Relaxed surfaces of Mn2CoB2 (P4/mbm)

Miller indices refer to the conventional cell with roughly a = 5.5 Å, c = 2.9 Å. A slab's termination, or an adsorbate's site, needn't be the most stable one. Unless it was free, the lattice is the bulk crystal's, which may come from another functional.

A (201) slab (20 B, 10 Co and 20 Mn atoms, net moment 57.2 μB), relaxed in RPBE:
50
Lattice="5.4581 0 0 0 8.1752 0 0 0 23.3755" pbc="T T F"
B 3.423 3.868 7.237
B 4.764 7.955 7.237
Mn 3.716 1.679 7.352
Mn 4.472 5.767 7.352
Co 5.425 3.454 7.716
Co 2.762 7.541 7.716
B 2.033 2.985 7.852
B 0.696 7.073 7.852
Mn 0.87 1.087 7.968
Mn 1.859 5.175 7.968
B 4.808 2.014 9.186
B 3.379 6.101 9.186
Mn 3.657 3.894 9.389
Mn 4.53 7.981 9.389
Co 2.718 1.556 9.63
Co 0.011 5.644 9.63
Mn 0.945 3.313 9.956
Mn 1.784 7.401 9.956
B 0.652 1.13 10.137
B 2.077 5.217 10.137
B 3.373 0.186 11.213
B 4.814 4.273 11.213
Mn 4.527 2.077 11.364
Mn 3.66 6.165 11.364
Co 2.729 3.842 11.688
Co 0 7.93 11.688
Mn 1.798 1.519 12.011
Mn 0.931 5.607 12.011
B 0.644 3.411 12.163
B 2.085 7.498 12.163
B 3.381 2.466 13.238
B 4.806 6.554 13.238
Mn 3.674 0.283 13.42
Mn 4.513 4.371 13.42
Co 5.447 2.04 13.746
Co 2.741 6.127 13.746
Mn 1.801 3.79 13.987
Mn 0.928 7.878 13.987
B 2.079 1.583 14.19
B 0.65 5.67 14.19
Mn 3.599 2.509 15.408
Mn 4.588 6.596 15.408
B 4.762 0.611 15.524
B 3.425 4.699 15.524
Co 2.696 0.143 15.659
Co 0.033 4.23 15.659
Mn 0.987 1.917 16.023
Mn 1.742 6.005 16.023
B 2.035 3.816 16.139
B 0.694 7.904 16.139

A (201) slab with H added as an adsorbate (40 B, 20 Co, 1 H and 40 Mn atoms, net moment 114.4 μB), relaxed in RPBE with the first 52 atoms held:
101
Lattice="5.4581 8.1752 0 -5.4581 8.1752 0 0 0 23.3755" pbc="T T F"
B -2.035 3.868 5.987
B -0.694 7.955 5.987
B 4.764 7.955 5.987
B -2.035 12.043 5.987
Mn -0.987 5.767 6.102
Mn -1.742 9.855 6.102
Mn 3.716 9.855 6.102
Mn -0.987 13.942 6.102
Co -0.033 3.454 6.466
Co -2.696 7.541 6.466
Co 2.762 7.541 6.466
Co -0.033 11.629 6.466
B 0.696 7.073 6.602
B -3.425 11.161 6.602
B 2.033 11.161 6.602
B 0.696 15.248 6.602
Mn 1.859 5.175 6.718
Mn -4.588 9.263 6.718
Mn 0.87 9.263 6.718
Mn 1.859 13.35 6.718
B -0.65 2.014 7.936
B -2.079 6.101 7.936
B 3.379 6.101 7.936
B -0.65 10.189 7.936
Mn -1.801 3.894 8.139
Mn -0.928 7.981 8.139
Mn 4.53 7.981 8.139
Mn -1.801 12.069 8.139
Co 0.011 5.644 8.38
Co -2.741 9.732 8.38
Co 2.718 9.732 8.38
Co 0.011 13.819 8.38
Mn 0.945 3.313 8.706
Mn -3.674 7.401 8.706
Mn 1.784 7.401 8.706
Mn 0.945 11.488 8.706
B 0.652 1.13 8.887
B -3.381 5.217 8.887
B 2.077 5.217 8.887
B 0.652 9.305 8.887
B -0.644 4.273 9.963
B -2.085 8.361 9.963
B 3.373 8.361 9.963
B -0.644 12.448 9.963
Mn -0.931 2.077 10.114
Mn -1.798 6.165 10.114
Mn 3.66 6.165 10.114
Mn -0.931 10.252 10.114
Co 0 7.93 10.438
Co -2.729 12.017 10.438
Co 2.729 12.017 10.438
Co 0 16.105 10.438
Mn 0.931 5.607 10.764
Mn -3.655 9.693 10.762
Mn 1.799 9.696 10.765
Mn 0.933 13.78 10.761
B 0.644 3.41 10.912
B -3.373 7.499 10.913
B 2.086 7.5 10.914
B 0.645 11.586 10.915
B -0.653 6.559 11.987
B -2.08 10.646 11.99
B 3.383 10.642 11.994
B -0.651 14.729 11.983
Mn -0.946 4.375 12.174
Mn -1.783 8.464 12.172
Mn 3.674 8.462 12.172
Mn -0.948 12.548 12.168
Co -0.012 2.032 12.478
Co -2.719 6.135 12.499
Co 2.741 6.135 12.496
Co -0.012 10.223 12.5
Mn 1.796 3.798 12.734
Mn -4.532 7.883 12.738
Mn 0.925 7.884 12.735
Mn 1.813 11.959 12.742
B 0.651 5.677 12.943
B -3.383 9.764 12.945
B 2.085 9.763 12.947
B 0.651 13.845 12.933
B -2.059 4.728 14.23
Mn -0.871 6.608 14.16
B 4.76 8.76 14.243
Mn -1.867 10.694 14.161
Mn 3.62 10.698 14.198
Mn -0.866 14.767 14.15
B -0.698 8.794 14.274
B -2.029 12.883 14.271
Co -2.771 8.329 14.407
Co 2.696 8.316 14.403
Co 0.031 12.406 14.401
Co 0.022 4.246 14.457
Mn 0.955 1.924 14.787
Mn -3.732 6.009 14.77
Mn 1.741 6.01 14.77
Mn 0.988 10.099 14.779
B 2.047 3.819 14.879
B -4.762 7.905 14.887
B 0.695 7.912 14.889
B 2.023 12.012 14.889
H -0.477 2.947 15.4

A (201) slab with H added as an adsorbate (40 B, 20 Co, 1 H and 40 Mn atoms, net moment 114.1 μB), relaxed in RPBE with the first 52 atoms held:
101
Lattice="5.4581 8.1752 0 -5.4581 8.1752 0 0 0 23.3755" pbc="T T F"
B -2.035 3.868 5.987
B -0.694 7.955 5.987
B 4.764 7.955 5.987
B -2.035 12.043 5.987
Mn -0.987 5.767 6.102
Mn -1.742 9.855 6.102
Mn 3.716 9.855 6.102
Mn -0.987 13.942 6.102
Co -0.033 3.454 6.466
Co -2.696 7.541 6.466
Co 2.762 7.541 6.466
Co -0.033 11.629 6.466
B 0.696 7.073 6.602
B -3.425 11.161 6.602
B 2.033 11.161 6.602
B 0.696 15.248 6.602
Mn 1.859 5.175 6.718
Mn -4.588 9.263 6.718
Mn 0.87 9.263 6.718
Mn 1.859 13.35 6.718
B -0.65 2.014 7.936
B -2.079 6.101 7.936
B 3.379 6.101 7.936
B -0.65 10.189 7.936
Mn -1.801 3.894 8.139
Mn -0.928 7.981 8.139
Mn 4.53 7.981 8.139
Mn -1.801 12.069 8.139
Co 0.011 5.644 8.38
Co -2.741 9.732 8.38
Co 2.718 9.732 8.38
Co 0.011 13.819 8.38
Mn 0.945 3.313 8.706
Mn -3.674 7.401 8.706
Mn 1.784 7.401 8.706
Mn 0.945 11.488 8.706
B 0.652 1.13 8.887
B -3.381 5.217 8.887
B 2.077 5.217 8.887
B 0.652 9.305 8.887
B -0.644 4.273 9.963
B -2.085 8.361 9.963
B 3.373 8.361 9.963
B -0.644 12.448 9.963
Mn -0.931 2.077 10.114
Mn -1.798 6.165 10.114
Mn 3.66 6.165 10.114
Mn -0.931 10.252 10.114
Co 0 7.93 10.438
Co -2.729 12.017 10.438
Co 2.729 12.017 10.438
Co 0 16.105 10.438
Mn 0.937 5.61 10.765
Mn -3.663 9.695 10.761
Mn 1.795 9.697 10.764
Mn 0.932 13.785 10.758
B 0.644 3.413 10.911
B -3.371 7.499 10.916
B 2.088 7.499 10.917
B 0.643 11.588 10.913
B -0.652 6.56 11.988
B -2.079 10.646 11.983
B 3.383 10.646 11.986
B -0.655 14.734 11.995
Mn -0.946 4.378 12.169
Mn -1.78 8.467 12.167
Mn 3.679 8.463 12.172
Mn -0.95 12.551 12.172
Co -0.011 2.048 12.495
Co -2.717 6.139 12.505
Co 2.748 6.142 12.515
Co -0.012 10.234 12.506
Mn 1.798 3.796 12.733
Mn -4.536 7.877 12.736
Mn 0.928 7.886 12.738
Mn 1.805 11.971 12.73
B 0.65 5.68 12.94
B -3.379 9.765 12.939
B 2.082 9.763 12.939
B 0.659 13.849 12.921
Mn -0.874 6.607 14.159
Mn -1.858 10.694 14.158
Mn 3.602 10.694 14.152
B -2.062 12.877 14.216
Mn -0.855 14.771 14.212
B -2.039 4.714 14.278
B -0.695 8.794 14.274
B 4.768 8.801 14.269
Co 0.027 4.241 14.404
Co -2.758 8.328 14.398
Co 2.702 8.325 14.408
Co 0.029 12.415 14.448
Mn 0.989 1.94 14.77
Mn -3.728 6.014 14.778
Mn 1.727 6.012 14.779
Mn 0.991 10.096 14.768
B 2.029 3.828 14.886
B 0.694 7.915 14.891
B -4.733 7.954 14.879
B 2.046 11.988 14.875
H 0.07 13.749 15.475

A (201) slab with H added as an adsorbate (40 B, 20 Co, 1 H and 40 Mn atoms, net moment 114.7 μB), relaxed in RPBE with the first 52 atoms held:
101
Lattice="5.4581 8.1752 0 -5.4581 8.1752 0 0 0 23.3755" pbc="T T F"
B -2.035 3.868 5.987
B -0.694 7.955 5.987
B 4.764 7.955 5.987
B -2.035 12.043 5.987
Mn -0.987 5.767 6.102
Mn -1.742 9.855 6.102
Mn 3.716 9.855 6.102
Mn -0.987 13.942 6.102
Co -0.033 3.454 6.466
Co -2.696 7.541 6.466
Co 2.762 7.541 6.466
Co -0.033 11.629 6.466
B 0.696 7.073 6.602
B -3.425 11.161 6.602
B 2.033 11.161 6.602
B 0.696 15.248 6.602
Mn 1.859 5.175 6.718
Mn -4.588 9.263 6.718
Mn 0.87 9.263 6.718
Mn 1.859 13.35 6.718
B -0.65 2.014 7.936
B -2.079 6.101 7.936
B 3.379 6.101 7.936
B -0.65 10.189 7.936
Mn -1.801 3.894 8.139
Mn -0.928 7.981 8.139
Mn 4.53 7.981 8.139
Mn -1.801 12.069 8.139
Co 0.011 5.644 8.38
Co -2.741 9.732 8.38
Co 2.718 9.732 8.38
Co 0.011 13.819 8.38
Mn 0.945 3.313 8.706
Mn -3.674 7.401 8.706
Mn 1.784 7.401 8.706
Mn 0.945 11.488 8.706
B 0.652 1.13 8.887
B -3.381 5.217 8.887
B 2.077 5.217 8.887
B 0.652 9.305 8.887
B -0.644 4.273 9.963
B -2.085 8.361 9.963
B 3.373 8.361 9.963
B -0.644 12.448 9.963
Mn -0.931 2.077 10.114
Mn -1.798 6.165 10.114
Mn 3.66 6.165 10.114
Mn -0.931 10.252 10.114
Co 0 7.93 10.438
Co -2.729 12.017 10.438
Co 2.729 12.017 10.438
Co 0 16.105 10.438
Mn 0.936 5.606 10.765
Mn -3.663 9.699 10.763
Mn 1.799 9.695 10.759
Mn 0.933 13.783 10.759
B 0.645 3.413 10.921
B -3.374 7.501 10.912
B 2.085 7.499 10.913
B 0.644 11.587 10.913
B -0.652 6.56 11.986
B -2.077 10.645 11.985
B 3.382 10.647 11.987
B -0.651 14.736 11.984
Mn -0.951 4.38 12.165
Mn -1.785 8.465 12.166
Mn 3.673 8.462 12.17
Mn -0.947 12.554 12.171
Co -0.012 2.05 12.503
Co -2.721 6.139 12.496
Co 2.739 6.133 12.508
Co -0.008 10.221 12.492
Mn -4.53 7.891 12.734
Mn 0.928 7.883 12.737
Mn 1.798 11.974 12.735
Mn 1.811 3.787 12.764
B 0.647 5.678 12.94
B -3.383 9.77 12.947
B 2.08 9.765 12.937
B 0.65 13.857 12.935
Mn -1.808 10.67 14.15
Mn -0.867 14.784 14.148
Mn -0.877 6.609 14.155
Mn 3.595 10.697 14.157
B -2.052 12.897 14.233
B -2.042 4.714 14.273
B -0.692 8.786 14.267
B 4.761 8.796 14.275
Co 0.011 4.253 14.394
Co -2.769 8.317 14.403
Co 2.697 8.33 14.409
Co 0.027 12.424 14.408
Mn 0.952 1.918 14.787
Mn -3.725 6.012 14.771
Mn 1.723 6.043 14.781
Mn 0.989 10.104 14.771
B 2.026 3.862 14.944
B -4.768 7.908 14.886
B 0.69 7.919 14.895
B 2.03 12.002 14.889
H -3.214 11.103 15.807

A (201) slab with CO added as an adsorbate (40 B, 1 C, 20 Co, 40 Mn and 1 O atoms, net moment 112.6 μB), relaxed in RPBE with the first 52 atoms held:
102
Lattice="5.4581 8.1752 0 -5.4581 8.1752 0 0 0 23.3755" pbc="T T F"
B -2.035 3.868 5.987
B -0.694 7.955 5.987
B 4.764 7.955 5.987
B -2.035 12.043 5.987
Mn -0.987 5.767 6.102
Mn -1.742 9.855 6.102
Mn 3.716 9.855 6.102
Mn -0.987 13.942 6.102
Co -0.033 3.454 6.466
Co -2.696 7.541 6.466
Co 2.762 7.541 6.466
Co -0.033 11.629 6.466
B 0.696 7.073 6.602
B -3.425 11.161 6.602
B 2.033 11.161 6.602
B 0.696 15.248 6.602
Mn 1.859 5.175 6.718
Mn -4.588 9.263 6.718
Mn 0.87 9.263 6.718
Mn 1.859 13.35 6.718
B -0.65 2.014 7.936
B -2.079 6.101 7.936
B 3.379 6.101 7.936
B -0.65 10.189 7.936
Mn -1.801 3.894 8.139
Mn -0.928 7.981 8.139
Mn 4.53 7.981 8.139
Mn -1.801 12.069 8.139
Co 0.011 5.644 8.38
Co -2.741 9.732 8.38
Co 2.718 9.732 8.38
Co 0.011 13.819 8.38
Mn 0.945 3.313 8.706
Mn -3.674 7.401 8.706
Mn 1.784 7.401 8.706
Mn 0.945 11.488 8.706
B 0.652 1.13 8.887
B -3.381 5.217 8.887
B 2.077 5.217 8.887
B 0.652 9.305 8.887
B -0.644 4.273 9.963
B -2.085 8.361 9.963
B 3.373 8.361 9.963
B -0.644 12.448 9.963
Mn -0.931 2.077 10.114
Mn -1.798 6.165 10.114
Mn 3.66 6.165 10.114
Mn -0.931 10.252 10.114
Co 0 7.93 10.438
Co -2.729 12.017 10.438
Co 2.729 12.017 10.438
Co 0 16.105 10.438
Mn 0.933 5.605 10.762
Mn -3.657 9.692 10.753
Mn 1.798 9.695 10.76
Mn 0.935 13.786 10.765
B 0.644 3.411 10.915
B -3.374 7.501 10.918
B 2.084 7.495 10.913
B 0.645 11.587 10.914
B -0.649 6.554 11.993
B -2.076 10.645 11.989
B 3.378 10.642 11.987
B -0.65 14.732 11.993
Mn -0.949 4.373 12.171
Mn -1.778 8.461 12.168
Mn 3.667 8.451 12.163
Mn -0.939 12.546 12.17
Co -0.026 2.028 12.459
Co -2.717 6.138 12.505
Co 2.739 6.114 12.5
Co -0.007 10.215 12.497
Mn 1.783 3.761 12.742
Mn -4.536 7.903 12.75
Mn 0.932 7.875 12.738
Mn 1.798 11.97 12.741
B 0.653 5.662 12.941
B -3.368 9.756 12.931
B 2.083 9.76 12.94
B 0.65 13.86 12.948
Mn -0.868 6.599 14.174
Mn -1.831 10.669 14.162
Mn 3.613 10.688 14.159
Mn -0.871 14.783 14.168
B -2.035 4.7 14.269
B -0.682 8.786 14.273
B 4.765 8.807 14.268
B -2.036 12.857 14.309
Co 0.025 4.221 14.411
Co -2.748 8.302 14.419
Co 2.706 8.317 14.406
Co 0.029 12.41 14.412
Mn 0.995 1.906 14.698
Mn -3.713 6.008 14.78
Mn 1.737 6.007 14.782
Mn 0.999 10.093 14.775
B 2.004 3.797 14.865
B -4.762 7.942 14.894
B 0.708 7.909 14.893
B 2.036 11.993 14.889
C 1.215 1.912 16.516
O -4.104 10.082 17.67

A (201) slab with CO added as an adsorbate (40 B, 1 C, 20 Co, 40 Mn and 1 O atoms, net moment 112.4 μB), relaxed in RPBE with the first 52 atoms held:
102
Lattice="5.4581 8.1752 0 -5.4581 8.1752 0 0 0 23.3755" pbc="T T F"
B -2.035 3.868 5.987
B -0.694 7.955 5.987
B 4.764 7.955 5.987
B -2.035 12.043 5.987
Mn -0.987 5.767 6.102
Mn -1.742 9.855 6.102
Mn 3.716 9.855 6.102
Mn -0.987 13.942 6.102
Co -0.033 3.454 6.466
Co -2.696 7.541 6.466
Co 2.762 7.541 6.466
Co -0.033 11.629 6.466
B 0.696 7.073 6.602
B -3.425 11.161 6.602
B 2.033 11.161 6.602
B 0.696 15.248 6.602
Mn 1.859 5.175 6.718
Mn -4.588 9.263 6.718
Mn 0.87 9.263 6.718
Mn 1.859 13.35 6.718
B -0.65 2.014 7.936
B -2.079 6.101 7.936
B 3.379 6.101 7.936
B -0.65 10.189 7.936
Mn -1.801 3.894 8.139
Mn -0.928 7.981 8.139
Mn 4.53 7.981 8.139
Mn -1.801 12.069 8.139
Co 0.011 5.644 8.38
Co -2.741 9.732 8.38
Co 2.718 9.732 8.38
Co 0.011 13.819 8.38
Mn 0.945 3.313 8.706
Mn -3.674 7.401 8.706
Mn 1.784 7.401 8.706
Mn 0.945 11.488 8.706
B 0.652 1.13 8.887
B -3.381 5.217 8.887
B 2.077 5.217 8.887
B 0.652 9.305 8.887
B -0.644 4.273 9.963
B -2.085 8.361 9.963
B 3.373 8.361 9.963
B -0.644 12.448 9.963
Mn -0.931 2.077 10.114
Mn -1.798 6.165 10.114
Mn 3.66 6.165 10.114
Mn -0.931 10.252 10.114
Co 0 7.93 10.438
Co -2.729 12.017 10.438
Co 2.729 12.017 10.438
Co 0 16.105 10.438
Mn 0.937 5.607 10.763
Mn -3.66 9.69 10.76
Mn 1.798 9.696 10.762
Mn 0.929 13.782 10.767
B 0.644 3.411 10.91
B -3.375 7.5 10.917
B 2.086 7.499 10.917
B 0.643 11.588 10.915
B -0.648 6.56 11.989
B -2.078 10.643 11.981
B 3.383 10.643 11.987
B -0.656 14.732 11.997
Mn -0.945 4.377 12.169
Mn -1.777 8.462 12.164
Mn 3.685 8.455 12.176
Mn -0.958 12.559 12.177
Co -0.011 2.05 12.484
Co -2.719 6.142 12.51
Co 2.743 6.149 12.507
Co -0.011 10.234 12.508
Mn 1.799 3.793 12.727
Mn -4.543 7.875 12.735
Mn 0.926 7.892 12.737
Mn 1.807 11.976 12.732
B 0.659 5.681 12.937
B -3.38 9.757 12.934
B 2.081 9.762 12.942
B 0.633 13.864 12.953
Mn -0.866 6.605 14.161
B 4.778 8.809 14.232
Mn -1.863 10.685 14.156
Mn 3.604 10.697 14.156
B -2.047 12.87 14.184
B -2.034 4.708 14.262
B -0.694 8.793 14.274
Mn -0.842 14.792 14.281
Co 0.04 4.249 14.406
Co -2.756 8.314 14.402
Co 2.703 8.327 14.406
Co 0.032 12.379 14.394
Mn 0.987 1.936 14.748
Mn -3.72 6.009 14.795
Mn 1.753 6.021 14.771
Mn 0.994 10.096 14.784
B 2.04 3.827 14.876
B 0.698 7.909 14.887
B -4.749 7.964 14.872
B 2.04 11.997 14.885
C -1.083 14.63 16.078
O -1.196 14.537 17.237
